Relaxed structures from a DFT study of these cases:
- rutile TiO2 with 2 Sc for Ti and 2 Ta for Ti in 8 formula units; lowest arrangement found, stress-free
- anatase TiO2 with 2 Sc for Ti and 2 Ta for Ti in 8 formula units; lowest arrangement found, stress-free
- α-PbO2-type TiO2 with 2 Sc for Ti and 2 Ta for Ti in 8 formula units; lowest arrangement found, stress-free

They can include metastable forms, forms that only their symmetry keeps from distorting, and reference structures, such as a clean host or a free molecule. Many lattices were held, and may come from another functional. Learned potentials proposed many of the starting structures, and made any amorphous part.

A crystal, started in the rutile structure (ScTaTi2O8), loosely relaxed in PBEsol with the lattice free:
{"group": "Cm", "cell": {"a": 13.871, "b": 6.54, "c": 6.699, "beta": 118.77}, "sites": [["O", "2a", 0.1258, 0.5, 0.7975], ["O", "2a", 0.1262, 0.5, 0.4223], ["O", "2a", 0.1266, 0, 0.9228], ["O", "2a", 0.1271, 0, 0.294], ["O", "2a", 0.3748, 0.5, 0.6593], ["O", "2a", 0.3765, 0, 0.1673], ["O", "2a", 0.3771, 0, 0.5489], ["O", "2a", 0.3773, 0.5, 0.0574], ["O", "4b", 0.2571, 0.2983, 0.2366], ["O", "4b", 0.2607, 0.1993, 0.741], ["O", "4b", 0.4921, 0.2025, 0.9724], ["O", "4b", 0.4966, 0.2986, 0.4771], ["Sc", "2a", 0.1222, 0.5, 0.106], ["Sc", "2a", 0.1305, 0, 0.6115], ["Ta", "2a", 0.2498, 0.5, 0.7457], ["Ta", "2a", 0.3771, 0.5, 0.3724], ["Ti", "2a", 0.0106, 0, 0.0044], ["Ti", "2a", 0.2517, 0, 0.2157], ["Ti", "2a", 0.3808, 0, 0.8295], ["Ti", "2a", 0.4961, 0, 0.4589]]}

A crystal, started in the rutile structure (ScTaTi2O8), loosely relaxed in PBEsol with the lattice free:
{"group": "Cm", "cell": {"a": 13.835, "b": 6.607, "c": 6.643, "beta": 118.54}, "sites": [["O", "2a", 0.1192, 0, 0.3201], ["O", "2a", 0.1206, 0, 0.9202], ["O", "2a", 0.1287, 0.5, 0.4314], ["O", "2a", 0.1304, 0.5, 0.8247], ["O", "2a", 0.3747, 0.5, 0.6806], ["O", "2a", 0.3776, 0.5, 0.0758], ["O", "2a", 0.3866, 0, 0.1943], ["O", "2a", 0.3873, 0, 0.5787], ["O", "4b", 0.0138, 0.2993, 0.0115], ["O", "4b", 0.2445, 0.2001, 0.7429], ["O", "4b", 0.2539, 0.3137, 0.2526], ["O", "4b", 0.4996, 0.3048, 0.5007], ["Sc", "2a", 0.2548, 0, 0.2568], ["Sc", "2a", 0.3801, 0, 0.8796], ["Ta", "2a", 0.1239, 0, 0.6251], ["Ta", "2a", 0.496, 0.5, 0.9966], ["Ti", "2a", 0.1304, 0.5, 0.1131], ["Ti", "2a", 0.2381, 0.5, 0.7233], ["Ti", "2a", 0.3698, 0.5, 0.3642], ["Ti", "2a", 0.4938, 0, 0.4912]]}

A crystal, started in the rutile structure (ScTaTi2O8), loosely relaxed in PBEsol with the lattice free:
{"group": "Cm", "cell": {"a": 6.641, "b": 6.561, "c": 6.104, "beta": 90.08}, "sites": [["O", "2a", 0.1885, 0, 0.2536], ["O", "2a", 0.1951, 0, 0.7545], ["O", "2a", 0.3023, 0.5, 0.7585], ["O", "2a", 0.3163, 0.5, 0.2503], ["O", "4b", 0.0005, 0.2979, 0.9912], ["O", "4b", 0.0012, 0.297, 0.5159], ["Sc", "2a", 0.0023, 0.5, 0.2525], ["Ta", "2a", 0.4943, 0, 0.7525], ["Ti", "2a", 0.0081, 0, 0.4773], ["Ti", "2a", 0.489, 0.5, 0.9888]]}

A crystal, started in the rutile structure (ScTaTi2O8), loosely relaxed in PBEsol with the lattice free:
{"group": "Ima2", "cell": {"a": 6.527, "b": 6.711, "c": 12.148}, "sites": [["O", "4b", 0.25, 0.5544, 0.2503], ["O", "4b", 0.25, 0.5545, 0.7453], ["O", "4b", 0.25, 0.5631, 0.4977], ["O", "4b", 0.25, 0.5637, 0.9962], ["O", "8c", 0.0482, 0.2479, 0.3641], ["O", "8c", 0.0518, 0.2475, 0.6301], ["Sc", "4b", 0.25, 0.2497, 0.497], ["Ta", "4b", 0.25, 0.7361, 0.1267], ["Ti", "4b", 0.25, 0.2273, 0.2521], ["Ti", "4b", 0.25, 0.7358, 0.3769]]}

A crystal, started in the rutile structure (ScTaTi2O8), loosely relaxed in PBEsol with the lattice free:
{"group": "C2/m", "cell": {"a": 13.864, "b": 6.526, "c": 6.713, "beta": 118.78}, "sites": [["O", "4i", 0.0006, 0, 0.8128], ["O", "4i", 0.0006, 0.5, 0.6856], ["O", "4i", 0.2479, 0.5, 0.5516], ["O", "4i", 0.2486, 0, 0.0529], ["O", "8j", 0.1324, 0.3015, 0.1318], ["O", "8j", 0.1335, 0.2014, 0.6329], ["Sc", "2b", 0, 0.5, 0], ["Sc", "2c", 0, 0, 0.5], ["Ta", "4i", 0.1306, 0, 0.1443], ["Ti", "4i", 0.1192, 0.5, 0.6055], ["Ti", "4i", 0.2463, 0, 0.7684]]}

A crystal, started in the rutile structure (ScTaTi2O8), relaxed in PBEsol with the lattice free:
{"group": "Ima2", "cell": {"a": 6.559, "b": 6.656, "c": 12.182}, "sites": [["O", "4b", 0.25, 0.5543, 0.7492], ["O", "4b", 0.25, 0.5572, 0.2473], ["O", "4b", 0.25, 0.5632, 0.9997], ["O", "4b", 0.25, 0.5659, 0.4986], ["O", "8c", 0.0475, 0.2488, 0.3676], ["O", "8c", 0.048, 0.2468, 0.1302], ["Sc", "4b", 0.25, 0.2492, 0.999], ["Ta", "4b", 0.25, 0.2296, 0.749], ["Ti", "4b", 0.25, 0.7288, 0.6249], ["Ti", "4b", 0.25, 0.7312, 0.8808]]}

A crystal, started in the rutile structure (ScTaTi2O8), relaxed in r2SCAN+rVV10 with the lattice free:
{"group": "Imma", "cell": {"a": 6.551, "b": 12.212, "c": 6.64}, "sites": [["O", "4e", 0, 0.25, 0.1962], ["O", "4e", 0, 0.25, 0.8065], ["O", "8h", 0, 0.0003, 0.8147], ["O", "16j", 0.2024, 0.1314, 0.4983], ["Sc", "4b", 0, 0, 0.5], ["Ta", "4e", 0, 0.25, 0.5184], ["Ti", "8h", 0, 0.1221, 0.0183]]}

A crystal, started in the rutile structure (ScTaTi2O8), relaxed in LDA with the lattice free:
{"group": "Imma", "cell": {"a": 6.514, "b": 12.088, "c": 6.581}, "sites": [["O", "4e", 0, 0.25, 0.1962], ["O", "4e", 0, 0.25, 0.8077], ["O", "8h", 0, 0.0012, 0.8142], ["O", "16j", 0.2028, 0.1309, 0.4977], ["Sc", "4b", 0, 0, 0.5], ["Ta", "4e", 0, 0.25, 0.5166], ["Ti", "8h", 0, 0.1219, 0.0169]]}

A crystal, started in the columbite structure (ScTaTi2O8), loosely relaxed in PBEsol with the lattice free:
{"group": "C2/c", "cell": {"a": 9.327, "b": 11.144, "c": 5.005, "beta": 91.74}, "sites": [["O", "8f", 0.1145, 0.1895, 0.5842], ["O", "8f", 0.1174, 0.3069, 0.0991], ["O", "8f", 0.1331, 0.0598, 0.082], ["O", "8f", 0.1445, 0.45, 0.5537], ["Sc", "4e", 0, 0.3457, 0.75], ["Ta", "4e", 0, 0.1637, 0.25], ["Ti", "8f", 0.2471, 0.4152, 0.2482]]}

A crystal, started in the columbite structure (ScTaTi2O8), loosely relaxed in PBEsol with the lattice free:
{"group": "C2", "cell": {"a": 9.32, "b": 11.183, "c": 4.995, "beta": 90.82}, "sites": [["O", "4c", 0.1111, 0.9402, 0.3295], ["O", "4c", 0.1132, 0.5621, 0.8274], ["O", "4c", 0.1179, 0.4452, 0.347], ["O", "4c", 0.1199, 0.0562, 0.847], ["O", "4c", 0.1295, 0.812, 0.8369], ["O", "4c", 0.1319, 0.6893, 0.3359], ["O", "4c", 0.1437, 0.3001, 0.8106], ["O", "4c", 0.147, 0.198, 0.3071], ["Sc", "2a", 0, 0.4122, 0], ["Sc", "2b", 0, 0.093, 0.5], ["Ta", "4c", 0.247, 0.8355, 0.5068], ["Ti", "2a", 0, 0.9171, 0], ["Ti", "2b", 0, 0.588, 0.5], ["Ti", "4c", 0.2477, 0.6581, 0.0065]]}

A crystal, started in the columbite structure (16 O, 2 Sc, 2 Ta and 4 Ti atoms), loosely relaxed in PBEsol with the lattice free:
24
Lattice="0.0578 -0.0009 4.9966 4.6786 5.592 0.0525 -4.6603 5.5767 -0.0546" pbc="T T T"
O -1.366 2.229 0.252
O -1.207 7.685 0.399
O -1.11 4.947 0.458
O 3.599 4.908 0.466
Ti -2.253 3.741 1.19
Ti 0.116 6.534 1.217
Sc -0.054 1.067 1.282
Ti 2.313 3.776 1.282
O 1.133 4.948 2.007
O -3.59 4.903 2.057
O 1.251 7.669 2.096
O 1.363 2.229 2.229
O -1.321 3.338 2.749
O -1.004 6.231 2.871
O -1.21 9.015 2.905
O 3.593 6.21 3.055
Sc 0.029 4.544 3.737
Ti 2.349 7.424 3.745
Ta 0.056 10.199 3.736
Ta -2.226 7.377 3.76
O -3.535 6.194 4.501
O 1.117 6.269 4.597
O 1.3 9.047 4.589
O 1.41 3.364 4.724

A crystal, started in the columbite structure (16 O, 2 Sc, 2 Ta and 4 Ti atoms), loosely relaxed in PBEsol with the lattice free:
24
Lattice="0.0571 -0.0012 5.0036 4.6584 5.5779 0.0515 -4.6693 5.5869 -0.0543" pbc="T T T"
O -1.311 2.228 0.282
O 3.619 4.89 0.426
O -1.242 7.707 0.414
O -1.099 4.948 0.474
Sc 0.081 0.998 1.233
Ti -2.385 3.807 1.199
Ti 2.389 3.773 1.316
Ta -0.066 6.512 1.287
O 1.131 4.954 2.026
O -3.571 4.897 2.053
O 1.256 7.707 2.078
O 1.378 2.239 2.245
O -1.333 3.375 2.761
O -1.032 6.26 2.924
O -1.183 9.078 2.896
O 3.613 6.195 3.01
Sc 0.062 4.495 3.755
Ta 2.393 7.426 3.761
Ti -2.372 7.46 3.756
Ti 0.011 10.182 3.763
O -3.5 6.211 4.451
O 1.101 6.24 4.599
O 1.286 9.042 4.597
O 1.42 3.355 4.754

A crystal, started in the columbite structure (ScTaTi2O8), loosely relaxed in PBEsol with the lattice free:
{"group": "Cc", "cell": {"a": 9.348, "b": 11.174, "c": 4.995, "beta": 90.74}, "sites": [["O", "4a", 0.1073, 0.4506, 0.9419], ["O", "4a", 0.1216, 0.0586, 0.4063], ["O", "4a", 0.132, 0.3053, 0.398], ["O", "4a", 0.1416, 0.1914, 0.916], ["O", "4a", 0.3659, 0.1884, 0.5735], ["O", "4a", 0.3699, 0.3058, 0.0878], ["O", "4a", 0.3843, 0.0632, 0.0814], ["O", "4a", 0.3981, 0.4488, 0.5531], ["Sc", "4a", 0.2462, 0.3426, 0.7406], ["Ta", "4a", 0.01, 0.0912, 0.737], ["Ti", "4a", 0.0054, 0.4136, 0.2551], ["Ti", "4a", 0.2659, 0.1648, 0.2536]]}

A crystal, started in the columbite structure (ScTaTi2O8), relaxed in PBEsol with the lattice free:
{"group": "P-1", "cell": {"a": 4.994, "b": 7.272, "c": 7.281, "alpha": 100.35, "beta": 90.57, "gamma": 90.47}, "sites": [["O", "2i", 0.0588, 0.194, 0.0936], ["O", "2i", 0.0754, 0.42, 0.8008], ["O", "2i", 0.0876, 0.6932, 0.5721], ["O", "2i", 0.1023, 0.926, 0.3144], ["O", "2i", 0.4092, 0.6875, 0.0773], ["O", "2i", 0.4136, 0.4327, 0.309], ["O", "2i", 0.4181, 0.198, 0.574], ["O", "2i", 0.443, 0.9044, 0.8016], ["Sc", "2i", 0.2447, 0.1542, 0.8366], ["Ta", "2i", 0.2581, 0.6572, 0.8337], ["Ti", "2i", 0.2439, 0.1618, 0.34], ["Ti", "2i", 0.257, 0.6726, 0.3432]]}

A crystal, started in the columbite structure (ScTaTi2O8), loosely relaxed in r2SCAN+rVV10 with the lattice free:
{"group": "P-1", "cell": {"a": 4.999, "b": 7.266, "c": 7.278, "alpha": 100.31, "beta": 90.61, "gamma": 90.52}, "sites": [["O", "2i", 0.0554, 0.193, 0.0942], ["O", "2i", 0.0751, 0.4197, 0.8021], ["O", "2i", 0.0882, 0.6921, 0.5719], ["O", "2i", 0.1018, 0.9262, 0.3153], ["O", "2i", 0.41, 0.6867, 0.077], ["O", "2i", 0.4134, 0.4327, 0.3095], ["O", "2i", 0.4179, 0.1971, 0.5745], ["O", "2i", 0.4457, 0.9038, 0.8028], ["Sc", "2i", 0.2445, 0.1525, 0.8382], ["Ta", "2i", 0.2587, 0.656, 0.8335], ["Ti", "2i", 0.2437, 0.1625, 0.3407], ["Ti", "2i", 0.2569, 0.6734, 0.343]]}

A crystal, started in the columbite structure (ScTaTi2O8), loosely relaxed in LDA with the lattice free:
{"group": "P-1", "cell": {"a": 4.955, "b": 7.2, "c": 7.22, "alpha": 100.14, "beta": 90.54, "gamma": 90.49}, "sites": [["O", "2i", 0.057, 0.193, 0.0934], ["O", "2i", 0.0742, 0.4186, 0.8014], ["O", "2i", 0.0882, 0.6926, 0.5728], ["O", "2i", 0.1024, 0.9256, 0.3151], ["O", "2i", 0.4116, 0.4317, 0.3098], ["O", "2i", 0.4117, 0.6868, 0.0789], ["O", "2i", 0.4168, 0.1975, 0.5746], ["O", "2i", 0.4446, 0.9043, 0.8023], ["Sc", "2i", 0.2436, 0.1524, 0.8372], ["Ta", "2i", 0.2597, 0.656, 0.8341], ["Ti", "2i", 0.2429, 0.1638, 0.3408], ["Ti", "2i", 0.2568, 0.6743, 0.3426]]}
